Relaxed structures from a DFT study of N on S's site beside N on S's site in the same plane in free-standing monolayer 2H-WS2

They can include metastable forms and reference structures, such as a clean host or a free molecule. Learned potentials proposed many of the starting structures, and made any amorphous part.

A slab (N2S70W36, charge +2), relaxed in r2SCAN+rVV10:
108
Lattice="19.0199 0 0 -9.5099 16.4717 0 0 0 19" pbc="T T F"
S 0.012 1.818 7.781
S -1.591 4.595 7.783
S 3.197 1.833 8.013
S 15.845 1.829 8.014
S 1.603 4.586 8.003
S 14.257 4.568 8.044
S -3.178 7.339 8.028
S 0.013 7.345 8.011
S -1.585 10.09 8.048
S -7.914 15.541 8.026
S -4.737 15.546 8.048
S 7.914 15.556 8.04
S 6.361 1.831 8.065
S 9.504 1.83 8.084
S 12.66 1.823 8.061
S 4.759 4.575 8.062
S 7.922 4.585 8.088
S 11.09 4.575 8.082
S 3.171 7.33 8.061
S 6.344 7.323 8.093
S 9.506 7.316 8.093
S 12.67 7.322 8.072
S -4.757 10.076 8.065
S 1.595 10.083 8.064
S 4.758 10.061 8.087
S 7.919 10.068 8.092
S 11.092 10.064 8.082
S -6.333 12.808 8.066
S -3.158 12.818 8.06
S 0.005 12.816 8.072
S 3.166 12.81 8.083
S 6.337 12.808 8.082
S 9.503 12.802 8.071
S 4.737 15.545 8.061
S -1.578 15.561 8.073
S 1.582 15.555 8.073
W 0.017 0.094 9.526
W 1.495 2.69 9.503
W -1.497 2.795 9.466
W -0.09 5.446 9.5
W -3.077 5.459 9.531
W 3.171 0.016 9.582
W 12.679 0.002 9.632
W 15.843 0.019 9.595
W 4.761 2.736 9.61
W 11.096 2.747 9.641
W 14.277 2.731 9.597
W 7.921 2.754 9.647
W 3.156 5.487 9.605
W 6.322 5.485 9.648
W 12.7 5.475 9.627
W -1.573 8.231 9.582
W 1.579 8.245 9.609
W 4.744 8.226 9.648
W 11.097 8.235 9.648
W 14.262 8.236 9.613
W -6.336 10.985 9.636
W -3.166 10.991 9.624
W -0.004 10.977 9.627
W 3.172 10.978 9.646
W 9.512 10.985 9.647
W -4.743 13.726 9.624
W -1.582 13.73 9.635
W 1.582 13.731 9.643
W 4.757 13.728 9.64
W 11.088 13.726 9.612
W 7.922 13.756 9.625
W -3.178 16.469 9.627
W 0.005 16.468 9.643
W 9.511 5.486 9.655
W 7.927 8.24 9.659
W 6.334 10.984 9.654
N -0.029 1.86 10.46
N -1.575 4.536 10.459
S 3.096 1.844 11.122
S 15.953 1.89 11.102
S 1.491 4.521 11.095
S 14.345 4.56 11.136
S -3.134 7.272 11.126
S -0.027 7.251 11.123
S -7.952 15.614 11.124
S 7.954 15.638 11.135
S 6.325 1.827 11.196
S 9.508 1.827 11.207
S 12.7 1.833 11.189
S 4.716 4.556 11.189
S 7.915 4.578 11.216
S 11.116 4.572 11.206
S 3.133 7.302 11.189
S 6.331 7.316 11.214
S 9.516 7.316 11.219
S 12.704 7.315 11.192
S -1.588 10.05 11.176
S -4.741 10.061 11.188
S 1.575 10.055 11.196
S 4.749 10.058 11.216
S 7.923 10.077 11.219
S 11.104 10.072 11.209
S -6.34 12.83 11.186
S -3.166 12.813 11.197
S -0.003 12.805 11.199
S 3.167 12.814 11.207
S 6.348 12.832 11.203
S 9.514 12.836 11.191
S -4.774 15.563 11.175
S -1.592 15.559 11.199
S 1.592 15.56 11.209
S 4.767 15.575 11.187

A slab (N2S70W36, charge +2), relaxed in r2SCAN+rVV10:
108
Lattice="19.0199 0 0 -9.5099 16.4717 0 0 0 19" pbc="T T F"
S 0.004 1.808 7.782
S -1.599 4.584 7.781
S 3.188 1.822 8.011
S 15.837 1.819 8.014
S 1.593 4.578 8.002
S 14.249 4.559 8.04
S -3.188 7.33 8.027
S 0.006 7.335 8.012
S -1.595 10.079 8.048
S -7.923 15.532 8.028
S -4.745 15.537 8.048
S 7.906 15.545 8.043
S 6.35 1.822 8.064
S 9.497 1.821 8.082
S 12.652 1.813 8.06
S 4.753 4.565 8.06
S 7.913 4.574 8.086
S 11.081 4.567 8.081
S 3.162 7.318 8.061
S 6.334 7.315 8.092
S 9.499 7.308 8.092
S 12.66 7.313 8.071
S -4.764 10.066 8.066
S 1.586 10.076 8.065
S 4.752 10.052 8.088
S 7.91 10.058 8.092
S 11.082 10.057 8.083
S -6.342 12.798 8.066
S -3.168 12.81 8.061
S -0.002 12.808 8.073
S 3.158 12.799 8.083
S 6.328 12.8 8.082
S 9.497 12.795 8.073
S 1.573 15.547 8.073
S 4.73 15.536 8.061
S -1.588 15.551 8.072
W 0.008 0.088 9.53
W 1.491 2.683 9.5
W -1.507 2.788 9.465
W -3.089 5.45 9.527
W -0.101 5.434 9.501
W 3.162 0.005 9.582
W 15.834 0.01 9.596
W 4.75 2.728 9.608
W 7.913 2.742 9.645
W 11.088 2.739 9.639
W 14.268 2.723 9.595
W 3.15 5.474 9.604
W 6.316 5.478 9.647
W 12.694 5.466 9.625
W -1.581 8.221 9.582
W 1.57 8.238 9.609
W 4.733 8.216 9.648
W 11.09 8.228 9.647
W 14.253 8.224 9.612
W -3.174 10.983 9.625
W -0.015 10.968 9.627
W 3.165 10.966 9.646
W 9.501 10.977 9.648
W 12.676 10.975 9.637
W -4.754 13.718 9.625
W -1.59 13.72 9.635
W 1.574 13.724 9.643
W 4.747 13.719 9.641
W 7.913 13.744 9.627
W 11.084 13.718 9.614
W -3.185 16.462 9.627
W -0.007 16.46 9.642
W 3.162 16.463 9.632
W 9.5 5.477 9.653
W 7.919 8.229 9.659
W 6.327 10.976 9.654
N -0.037 1.851 10.458
N -1.582 4.528 10.459
S 3.087 1.835 11.122
S 15.944 1.883 11.101
S 1.482 4.514 11.094
S 14.339 4.552 11.135
S -0.034 7.242 11.121
S -3.143 7.261 11.125
S -7.959 15.606 11.126
S 7.943 15.627 11.136
S 6.315 1.819 11.195
S 9.501 1.819 11.206
S 12.692 1.824 11.186
S 4.71 4.546 11.188
S 7.906 4.567 11.215
S 11.107 4.564 11.203
S 3.124 7.289 11.187
S 6.322 7.308 11.214
S 9.509 7.307 11.218
S 12.694 7.304 11.191
S -4.748 10.05 11.187
S -1.598 10.039 11.175
S 1.565 10.047 11.196
S 4.742 10.049 11.216
S 7.915 10.066 11.219
S 11.094 10.063 11.209
S -6.347 12.819 11.188
S -3.176 12.806 11.197
S -0.011 12.796 11.199
S 3.157 12.804 11.207
S 6.338 12.824 11.205
S 9.507 12.828 11.192
S -1.601 15.55 11.199
S -4.781 15.555 11.176
S 1.582 15.553 11.208
S 4.759 15.566 11.188

A slab (N2S70W36, charge +2, net moment 2 μB), relaxed in r2SCAN+rVV10:
108
Lattice="19.0199 0 0 -9.5099 16.4717 0 0 0 19" pbc="T T F"
S 0.007 1.817 7.784
S -1.59 4.59 7.786
S 3.197 1.827 8.004
S 15.842 1.824 8.009
S 1.606 4.583 7.981
S 14.253 4.568 8.036
S -3.173 7.33 8.03
S 0.007 7.343 8.007
S -1.583 10.09 8.048
S -7.916 15.543 8.031
S -4.737 15.545 8.044
S 7.916 15.552 8.037
S 6.356 1.828 8.064
S 9.504 1.829 8.078
S 12.662 1.823 8.055
S 4.761 4.576 8.057
S 7.925 4.582 8.083
S 11.089 4.571 8.077
S 3.177 7.327 8.06
S 6.346 7.32 8.086
S 9.506 7.318 8.09
S 12.675 7.322 8.072
S -4.759 10.071 8.066
S 1.595 10.075 8.065
S 4.756 10.062 8.085
S 7.924 10.067 8.089
S 11.095 10.063 8.082
S -6.333 12.807 8.064
S -3.159 12.813 8.064
S 0.003 12.815 8.07
S 3.169 12.81 8.078
S 6.336 12.803 8.078
S 9.504 12.806 8.072
S 4.737 15.544 8.058
S -1.577 15.56 8.068
S 1.583 15.551 8.072
W 0.001 0.1 9.532
W 1.513 2.706 9.49
W -1.502 2.791 9.464
W -3.087 5.44 9.531
W -0.062 5.445 9.493
W 3.176 0.009 9.582
W 12.68 0.005 9.628
W 15.847 0.015 9.591
W 4.748 2.737 9.604
W 11.096 2.74 9.636
W 14.278 2.732 9.59
W 7.922 2.752 9.641
W 3.149 5.479 9.596
W 6.326 5.483 9.642
W 9.516 5.485 9.65
W 12.693 5.482 9.622
W -4.74 8.23 9.615
W -1.577 8.239 9.585
W 1.57 8.226 9.606
W 4.753 8.225 9.643
W 11.097 8.231 9.646
W -6.337 10.986 9.636
W -3.171 10.979 9.625
W 0.006 10.977 9.626
W 3.169 10.984 9.643
W 9.515 10.985 9.646
W -7.922 13.732 9.614
W -4.748 13.727 9.624
W -1.582 13.734 9.633
W 1.581 13.724 9.64
W 4.758 13.727 9.637
W 7.92 13.746 9.623
W -3.175 16.467 9.625
W 0.006 16.467 9.639
W 7.924 8.24 9.655
W 6.336 10.98 9.651
N -0.024 1.863 10.45
N -1.565 4.548 10.447
S 3.093 1.844 11.12
S 15.946 1.885 11.098
S 1.49 4.515 11.095
S 14.339 4.561 11.136
S -0.029 7.246 11.122
S -3.128 7.264 11.129
S -7.949 15.615 11.125
S 7.953 15.631 11.137
S 6.321 1.826 11.188
S 9.508 1.827 11.203
S 12.704 1.835 11.185
S 4.715 4.558 11.179
S 7.917 4.575 11.21
S 11.116 4.567 11.2
S 3.139 7.295 11.179
S 6.332 7.312 11.212
S 9.514 7.316 11.214
S 12.706 7.311 11.189
S 1.577 10.046 11.19
S -4.745 10.057 11.189
S -1.583 10.052 11.177
S 4.746 10.058 11.21
S 7.927 10.075 11.216
S 11.105 10.069 11.207
S -6.337 12.828 11.19
S -3.166 12.81 11.192
S -0.004 12.805 11.198
S 3.17 12.815 11.206
S 6.346 12.828 11.202
S 9.511 12.838 11.189
S -4.771 15.565 11.177
S -1.59 15.561 11.198
S 1.592 15.557 11.202
S 4.767 15.575 11.183

A slab (N2S70W36), relaxed in r2SCAN+rVV10:
108
Lattice="19.0199 0 0 -9.5099 16.4717 0 0 0 19" pbc="T T F"
S 0.011 1.821 7.79
S -1.587 4.589 7.789
S 3.196 1.828 7.998
S 15.846 1.827 8.029
S 1.596 4.581 7.981
S 14.263 4.569 8.035
S -3.175 7.33 8.02
S 0.012 7.343 7.996
S -1.581 10.084 8.04
S -7.919 15.546 8.021
S -4.737 15.55 8.04
S 7.92 15.558 8.037
S 6.351 1.832 8.061
S 9.508 1.832 8.078
S 12.664 1.821 8.06
S 4.762 4.58 8.059
S 7.927 4.579 8.084
S 11.095 4.575 8.079
S 3.178 7.323 8.058
S 6.343 7.322 8.085
S 9.508 7.319 8.089
S 12.675 7.318 8.065
S -4.757 10.069 8.059
S 1.593 10.074 8.06
S 4.76 10.065 8.084
S 7.924 10.064 8.089
S 11.092 10.064 8.08
S -6.337 12.806 8.06
S -3.165 12.813 8.061
S 0.005 12.816 8.068
S 3.172 12.807 8.078
S 6.341 12.81 8.08
S 9.506 12.807 8.066
S 4.739 15.546 8.06
S -1.578 15.557 8.068
S 1.58 15.553 8.074
W 0.009 0.107 9.523
W 1.516 2.705 9.487
W -1.489 2.801 9.494
W -3.073 5.443 9.521
W -0.069 5.45 9.486
W 3.171 0.01 9.574
W 6.337 0 9.621
W 9.509 0 9.638
W 12.68 -0.001 9.629
W 15.848 0.01 9.595
W 4.742 2.743 9.602
W 7.921 2.745 9.64
W 11.099 2.743 9.637
W 14.274 2.738 9.595
W 3.139 5.472 9.593
W 6.331 5.487 9.64
W 9.515 5.488 9.649
W 12.706 5.483 9.621
W -4.747 8.229 9.607
W -1.575 8.231 9.573
W 1.577 8.224 9.601
W 4.748 8.229 9.64
W 11.102 8.232 9.642
W -6.335 10.983 9.631
W -3.166 10.977 9.618
W 0 10.977 9.62
W 3.168 10.976 9.639
W 6.341 10.985 9.649
W 9.511 10.988 9.642
W -7.926 13.735 9.608
W -4.755 13.731 9.618
W -1.584 13.726 9.629
W 1.586 13.724 9.638
W 4.757 13.73 9.637
W 7.933 13.751 9.621
W 7.925 8.235 9.653
N -0.032 1.87 10.476
N -1.566 4.527 10.475
S 3.09 1.844 11.117
S 15.935 1.878 11.1
S 1.469 4.509 11.096
S 14.357 4.565 11.139
S -0.027 7.244 11.116
S -3.126 7.26 11.119
S -7.954 15.623 11.12
S 7.962 15.64 11.14
S 6.314 1.829 11.185
S 9.51 1.83 11.202
S 12.701 1.833 11.185
S 4.713 4.56 11.173
S 7.918 4.572 11.206
S 11.122 4.574 11.197
S 3.136 7.291 11.173
S 6.329 7.313 11.208
S 9.518 7.319 11.211
S 12.709 7.311 11.186
S -1.583 10.04 11.168
S 1.572 10.043 11.184
S -4.741 10.053 11.182
S 4.749 10.06 11.206
S 7.928 10.073 11.211
S 11.104 10.07 11.2
S -6.343 12.827 11.183
S -3.174 12.808 11.184
S -0.004 12.802 11.192
S 3.171 12.809 11.201
S 6.353 12.834 11.198
S 9.517 12.84 11.187
S -4.775 15.57 11.169
S -1.594 15.556 11.193
S 1.587 15.557 11.199
S 4.768 15.572 11.185

A slab (N2S70W36, net moment 2 μB), relaxed in r2SCAN+rVV10:
108
Lattice="19.0199 0 0 -9.5099 16.4717 0 0 0 19" pbc="T T F"
S 0.004 1.819 7.79
S -1.591 4.583 7.79
S 3.189 1.827 8.005
S 15.843 1.825 7.987
S 1.601 4.584 7.978
S 14.254 4.576 8.024
S -3.177 7.326 8.022
S 0.008 7.338 8.005
S -1.583 10.082 8.046
S -7.924 15.546 8.024
S -4.74 15.549 8.046
S 7.921 15.545 8.025
S 6.35 1.831 8.063
S 9.51 1.831 8.077
S 12.671 1.824 8.051
S 4.761 4.579 8.055
S 7.926 4.578 8.082
S 11.089 4.573 8.074
S 3.177 7.322 8.055
S 6.342 7.321 8.084
S 9.508 7.32 8.087
S 12.674 7.32 8.068
S -4.757 10.069 8.064
S 1.591 10.073 8.063
S 4.758 10.064 8.083
S 7.924 10.064 8.088
S 11.092 10.064 8.08
S -6.337 12.806 8.064
S -3.165 12.813 8.064
S 0.005 12.816 8.07
S 3.172 12.81 8.077
S 6.336 12.806 8.075
S 9.507 12.806 8.069
S -1.577 15.557 8.069
S 1.585 15.555 8.072
S 4.747 15.551 8.052
W -1.514 2.785 9.441
W -0.006 0.095 9.526
W 1.506 2.709 9.494
W -3.09 5.436 9.525
W -0.07 5.439 9.495
W 3.166 0.006 9.581
W 6.337 0 9.623
W 9.513 0.001 9.637
W 12.689 0.004 9.624
W 15.86 0.021 9.58
W 4.742 2.742 9.603
W 7.922 2.744 9.639
W 11.105 2.743 9.632
W 14.289 2.743 9.58
W 3.15 5.478 9.596
W 6.33 5.486 9.639
W 9.513 5.488 9.646
W 12.693 5.482 9.617
W -4.743 8.227 9.612
W -1.581 8.228 9.581
W 1.577 8.225 9.603
W 4.747 8.229 9.639
W 11.1 8.233 9.642
W -6.337 10.982 9.634
W -3.166 10.979 9.621
W 0 10.978 9.623
W 3.169 10.978 9.639
W 6.34 10.984 9.647
W 9.511 10.986 9.643
W -7.926 13.739 9.612
W -4.754 13.729 9.621
W -1.583 13.727 9.631
W 1.588 13.727 9.637
W 4.759 13.735 9.633
W 7.925 13.741 9.618
W 7.924 8.234 9.651
N -0.018 1.867 10.468
N -1.563 4.542 10.467
S 3.088 1.843 11.119
S 15.961 1.894 11.101
S 1.486 4.517 11.094
S 14.345 4.567 11.133
S -0.029 7.243 11.119
S -3.13 7.256 11.13
S -7.96 15.621 11.13
S 7.958 15.629 11.134
S 6.316 1.829 11.185
S 9.516 1.831 11.199
S 12.719 1.839 11.176
S 4.716 4.562 11.177
S 7.918 4.571 11.204
S 11.117 4.57 11.195
S 3.139 7.292 11.177
S 6.328 7.313 11.206
S 9.516 7.318 11.21
S 12.705 7.308 11.185
S -1.584 10.041 11.171
S 1.573 10.044 11.185
S -4.742 10.054 11.185
S 4.749 10.061 11.205
S 7.926 10.072 11.21
S 11.102 10.069 11.203
S -6.343 12.827 11.185
S -3.172 12.809 11.187
S -0.001 12.805 11.193
S 3.174 12.815 11.199
S 6.347 12.832 11.197
S 9.512 12.838 11.186
S -4.775 15.569 11.172
S -1.59 15.558 11.193
S 1.596 15.562 11.196
S 4.783 15.585 11.177

A slab (N2S70W36, charge +1, net moment 1 μB), relaxed in r2SCAN+rVV10:
108
Lattice="19.0199 0 0 -9.5099 16.4717 0 0 0 19" pbc="T T F"
S 0.011 1.818 7.785
S -1.589 4.59 7.785
S 3.199 1.826 8.008
S 15.841 1.824 8.011
S 1.602 4.585 7.989
S 14.256 4.57 8.037
S -3.177 7.333 8.029
S 0.011 7.347 8.009
S -1.582 10.088 8.047
S -7.917 15.543 8.03
S -4.734 15.547 8.046
S 7.917 15.55 8.037
S 6.355 1.829 8.065
S 9.507 1.831 8.079
S 12.662 1.82 8.057
S 4.763 4.578 8.061
S 7.925 4.579 8.086
S 11.087 4.573 8.08
S 3.177 7.325 8.061
S 6.343 7.322 8.089
S 9.508 7.32 8.091
S 12.674 7.319 8.073
S -4.756 10.074 8.066
S 1.593 10.078 8.065
S 4.759 10.063 8.086
S 7.924 10.064 8.091
S 11.092 10.063 8.083
S -6.333 12.805 8.066
S -3.162 12.815 8.064
S 0.005 12.818 8.071
S 3.169 12.807 8.079
S 6.334 12.805 8.08
S 9.507 12.806 8.073
S 4.738 15.545 8.057
S -1.576 15.557 8.07
S 1.579 15.553 8.073
W 0.005 0.099 9.53
W 1.513 2.703 9.494
W -1.502 2.792 9.464
W -3.082 5.444 9.529
W -0.072 5.447 9.495
W 3.174 0.006 9.582
W 9.511 0 9.64
W 12.68 -0.001 9.628
W 15.847 0.014 9.59
W 4.75 2.74 9.606
W 7.922 2.746 9.643
W 11.098 2.742 9.637
W 14.276 2.735 9.59
W 3.15 5.477 9.599
W 6.331 5.486 9.644
W 12.696 5.477 9.623
W -4.746 8.233 9.614
W -1.577 8.235 9.582
W 1.578 8.233 9.607
W 4.747 8.229 9.644
W 11.101 8.233 9.646
W -6.337 10.982 9.636
W -3.165 10.983 9.624
W -0.001 10.98 9.625
W 3.17 10.977 9.643
W 9.511 10.987 9.646
W -7.921 13.733 9.614
W -4.75 13.729 9.623
W -1.582 13.727 9.633
W 1.586 13.726 9.64
W 4.755 13.73 9.637
W 7.922 13.745 9.623
W -3.17 16.47 9.625
W 9.511 5.488 9.651
W 7.925 8.235 9.656
W 6.339 10.982 9.651
N -0.02 1.866 10.449
N -1.564 4.539 10.45
S 3.097 1.841 11.119
S 15.945 1.884 11.095
S 1.487 4.518 11.095
S 14.344 4.563 11.134
S -3.131 7.266 11.125
S -0.026 7.252 11.119
S -7.951 15.616 11.124
S 7.954 15.63 11.134
S 6.32 1.827 11.189
S 9.511 1.829 11.204
S 12.704 1.832 11.182
S 4.718 4.56 11.181
S 7.918 4.572 11.21
S 11.114 4.569 11.2
S 3.139 7.295 11.18
S 6.329 7.314 11.212
S 9.517 7.318 11.215
S 12.706 7.31 11.188
S -1.583 10.048 11.175
S 1.573 10.05 11.19
S -4.741 10.059 11.187
S 4.749 10.06 11.21
S 7.927 10.072 11.215
S 11.103 10.07 11.206
S -6.338 12.825 11.187
S -3.169 12.811 11.191
S -0.001 12.807 11.197
S 3.17 12.812 11.204
S 6.345 12.83 11.2
S 9.514 12.839 11.188
S -4.769 15.566 11.175
S -1.589 15.557 11.197
S 1.589 15.558 11.201
S 4.769 15.575 11.182

A slab (N2S70W36, charge +1, net moment 1 μB), relaxed in HSE06:
108
Lattice="18.9535 0 0 -9.4768 16.4142 0 0 0 19" pbc="T T F"
S 0.01 1.812 7.796
S -1.584 4.574 7.796
S 3.189 1.817 8.006
S 15.781 1.816 8.017
S 1.598 4.57 7.984
S 14.206 4.552 8.039
S -3.165 7.309 8.031
S 0.01 7.324 8.007
S -1.577 10.055 8.045
S -7.889 15.49 8.032
S -4.717 15.493 8.045
S 7.887 15.497 8.041
S 6.332 1.824 8.063
S 9.473 1.825 8.077
S 12.615 1.812 8.058
S 4.747 4.563 8.058
S 7.898 4.563 8.083
S 11.048 4.557 8.079
S 3.166 7.3 8.058
S 6.321 7.297 8.085
S 9.475 7.295 8.089
S 12.631 7.293 8.072
S -4.741 10.039 8.065
S 1.586 10.043 8.063
S 4.742 10.029 8.083
S 7.896 10.029 8.089
S 11.053 10.029 8.082
S -6.312 12.76 8.065
S -3.152 12.77 8.063
S 0.005 12.773 8.069
S 3.158 12.762 8.077
S 6.311 12.761 8.079
S 9.473 12.764 8.072
S -1.571 15.503 8.068
S 1.572 15.498 8.072
S 4.718 15.49 8.058
W 0.003 0.097 9.532
W 1.515 2.7 9.489
W -1.498 2.783 9.469
W -3.074 5.426 9.53
W -0.064 5.433 9.49
W 3.166 0.004 9.578
W 6.318 -0.001 9.619
W 9.476 0 9.634
W 15.787 0.011 9.588
W 4.73 2.731 9.6
W 7.894 2.736 9.636
W 11.057 2.732 9.632
W 14.221 2.724 9.588
W 3.138 5.459 9.592
W 6.309 5.468 9.636
W 9.478 5.47 9.644
W 12.65 5.459 9.619
W -4.728 8.205 9.61
W -1.572 8.211 9.579
W 1.571 8.203 9.6
W 4.731 8.201 9.636
W 7.897 8.207 9.649
W 11.062 8.204 9.64
W -6.315 10.944 9.63
W -3.155 10.944 9.618
W 0 10.943 9.619
W 3.158 10.939 9.636
W 6.317 10.944 9.644
W 9.477 10.949 9.64
W -7.893 13.687 9.61
W -4.735 13.681 9.618
W -1.577 13.68 9.627
W 1.579 13.678 9.634
W 4.736 13.681 9.632
W 7.893 13.696 9.619
W 3.156 16.412 9.624
N -0.015 1.857 10.438
N -1.558 4.53 10.438
S 3.09 1.834 11.111
S 15.877 1.871 11.089
S 1.486 4.505 11.086
S 14.288 4.546 11.129
S -3.12 7.248 11.118
S -0.026 7.231 11.111
S -7.918 15.559 11.118
S 7.922 15.571 11.129
S 6.297 1.822 11.178
S 9.476 1.823 11.194
S 12.653 1.824 11.174
S 4.702 4.546 11.169
S 7.889 4.557 11.198
S 11.073 4.554 11.19
S 3.129 7.27 11.168
S 6.307 7.289 11.2
S 9.483 7.293 11.204
S 12.661 7.284 11.179
S -4.726 10.025 11.178
S -1.577 10.016 11.166
S 1.568 10.014 11.178
S 4.732 10.025 11.198
S 7.899 10.037 11.204
S 11.063 10.035 11.196
S -6.316 12.78 11.178
S -3.159 12.767 11.181
S -0.002 12.762 11.187
S 3.158 12.766 11.194
S 6.321 12.783 11.19
S 9.481 12.794 11.179
S -4.75 15.512 11.165
S -1.585 15.502 11.187
S 1.581 15.503 11.191
S 4.747 15.517 11.175

A slab (N2S70W36), relaxed in HSE06:
108
Lattice="18.9535 0 0 -9.4768 16.4142 0 0 0 19" pbc="T T F"
S 0.012 1.816 7.799
S -1.58 4.574 7.798
S 3.186 1.822 7.997
S 15.788 1.819 8.037
S 1.591 4.566 7.978
S 14.216 4.551 8.037
S -3.163 7.304 8.021
S 0.012 7.319 7.996
S -1.576 10.05 8.039
S -7.891 15.493 8.022
S -4.721 15.496 8.04
S 7.891 15.507 8.038
S 6.328 1.827 8.06
S 9.473 1.826 8.078
S 12.616 1.813 8.06
S 4.745 4.566 8.057
S 7.9 4.564 8.083
S 11.057 4.56 8.08
S 3.168 7.298 8.057
S 6.322 7.297 8.085
S 9.475 7.295 8.089
S 12.631 7.293 8.065
S -4.741 10.035 8.059
S 1.587 10.038 8.06
S 4.744 10.031 8.084
S 7.896 10.03 8.089
S 11.053 10.029 8.08
S -6.316 12.762 8.059
S -3.155 12.769 8.061
S 0.004 12.771 8.067
S 3.16 12.762 8.078
S 6.319 12.767 8.081
S 9.472 12.764 8.066
S -1.574 15.503 8.068
S 1.572 15.498 8.074
S 4.72 15.49 8.061
W 0.01 0.106 9.522
W 1.514 2.698 9.482
W -1.481 2.793 9.501
W -3.063 5.426 9.521
W -0.065 5.433 9.482
W 3.161 0.01 9.57
W 6.314 0.001 9.616
W 9.474 0.001 9.633
W 15.788 0.007 9.594
W 4.725 2.735 9.596
W 7.892 2.736 9.634
W 11.059 2.734 9.633
W 14.219 2.727 9.594
W 3.128 5.453 9.588
W 6.309 5.469 9.635
W 9.482 5.47 9.644
W 12.663 5.465 9.617
W -4.732 8.2 9.603
W -1.569 8.203 9.569
W 1.573 8.195 9.596
W 4.732 8.2 9.635
W 7.897 8.207 9.648
W 11.063 8.204 9.637
W -6.313 10.945 9.626
W -3.155 10.939 9.613
W 0 10.939 9.615
W 3.157 10.938 9.634
W 6.319 10.947 9.644
W 9.478 10.95 9.638
W -7.9 13.687 9.604
W -4.739 13.683 9.613
W -1.579 13.678 9.624
W 1.579 13.676 9.633
W 4.738 13.681 9.633
W 7.906 13.705 9.618
W 3.156 16.412 9.626
N -0.032 1.864 10.47
N -1.561 4.511 10.469
S 3.082 1.839 11.108
S 15.867 1.865 11.091
S 1.467 4.495 11.089
S 14.306 4.548 11.134
S -3.116 7.238 11.112
S -0.026 7.221 11.108
S -7.924 15.567 11.113
S 7.933 15.587 11.135
S 6.291 1.824 11.175
S 9.474 1.825 11.192
S 12.651 1.825 11.177
S 4.696 4.546 11.163
S 7.89 4.557 11.196
S 11.083 4.559 11.188
S 3.126 7.266 11.163
S 6.307 7.289 11.199
S 9.485 7.294 11.202
S 12.665 7.287 11.178
S -4.725 10.019 11.173
S -1.577 10.006 11.159
S 1.566 10.007 11.175
S 4.733 10.025 11.196
S 7.901 10.038 11.202
S 11.065 10.036 11.191
S -6.321 12.783 11.174
S -3.164 12.764 11.174
S -0.005 12.757 11.183
S 3.158 12.764 11.192
S 6.331 12.79 11.189
S 9.484 12.796 11.179
S -4.759 15.516 11.159
S -1.59 15.502 11.183
S 1.578 15.502 11.19
S 4.747 15.514 11.177

A slab (N2S70W36, net moment 2 μB), relaxed in HSE06:
108
Lattice="18.9535 0 0 -9.4768 16.4142 0 0 0 19" pbc="T T F"
S 0.005 1.813 7.799
S -1.586 4.568 7.801
S 3.18 1.819 8.007
S 12.625 1.819 8.047
S 15.786 1.818 7.983
S 1.595 4.569 7.98
S 14.202 4.561 8.021
S -3.166 7.303 8.023
S 0.007 7.315 8.007
S -1.579 10.048 8.047
S -7.894 15.491 8.023
S -4.722 15.494 8.046
S 4.729 15.495 8.047
S 7.892 15.489 8.021
S 6.327 1.825 8.063
S 9.475 1.826 8.075
S 4.743 4.563 8.056
S 7.897 4.562 8.082
S 11.049 4.559 8.072
S 3.165 7.297 8.056
S 6.319 7.296 8.085
S 9.474 7.295 8.087
S 12.629 7.296 8.067
S -4.742 10.034 8.065
S 1.585 10.038 8.063
S 4.741 10.029 8.082
S 7.896 10.028 8.087
S 11.054 10.029 8.08
S -6.316 12.761 8.064
S -3.155 12.768 8.065
S 0.004 12.771 8.069
S 3.16 12.764 8.074
S 6.314 12.76 8.071
S 9.475 12.761 8.066
S -1.573 15.503 8.069
S 1.577 15.501 8.069
W -1.514 2.773 9.437
W -0.007 0.089 9.521
W 1.505 2.702 9.492
W -3.086 5.421 9.52
W -0.067 5.424 9.493
W 3.157 0.004 9.577
W 6.315 0 9.619
W 9.479 0.001 9.63
W 12.643 0.004 9.614
W 15.803 0.02 9.571
W 4.725 2.733 9.601
W 7.894 2.735 9.634
W 11.065 2.734 9.625
W 14.237 2.733 9.571
W 3.139 5.46 9.593
W 6.308 5.467 9.635
W 9.479 5.469 9.641
W 12.648 5.464 9.611
W -4.727 8.198 9.608
W -1.577 8.202 9.578
W 1.571 8.197 9.601
W 4.73 8.201 9.635
W 7.896 8.206 9.647
W 11.061 8.205 9.638
W -6.316 10.943 9.63
W -3.157 10.941 9.618
W -0.001 10.94 9.619
W 3.157 10.94 9.633
W 6.317 10.946 9.64
W 9.477 10.948 9.637
W -7.899 13.692 9.607
W -4.739 13.681 9.618
W -1.578 13.679 9.627
W 1.582 13.679 9.63
W 4.742 13.686 9.624
W 7.897 13.692 9.61
N -0.017 1.857 10.458
N -1.558 4.527 10.458
S 3.08 1.834 11.112
S 15.898 1.884 11.09
S 1.484 4.504 11.087
S 14.291 4.549 11.122
S -3.121 7.233 11.122
S -0.029 7.222 11.113
S -7.931 15.565 11.121
S 7.926 15.572 11.122
S 6.295 1.823 11.177
S 9.483 1.825 11.188
S 12.674 1.833 11.162
S 4.7 4.546 11.17
S 7.891 4.556 11.195
S 11.078 4.554 11.185
S 3.129 7.268 11.17
S 6.306 7.288 11.198
S 9.483 7.292 11.201
S 12.66 7.282 11.177
S -4.727 10.018 11.177
S -1.579 10.008 11.164
S 1.568 10.011 11.177
S 4.732 10.027 11.195
S 7.898 10.038 11.2
S 11.062 10.034 11.194
S -6.323 12.782 11.177
S -3.161 12.765 11.179
S 0 12.762 11.184
S 3.163 12.771 11.187
S 6.325 12.788 11.184
S 9.478 12.794 11.176
S -4.757 15.514 11.164
S -1.584 15.504 11.184
S 1.591 15.509 11.183
S 4.765 15.53 11.162
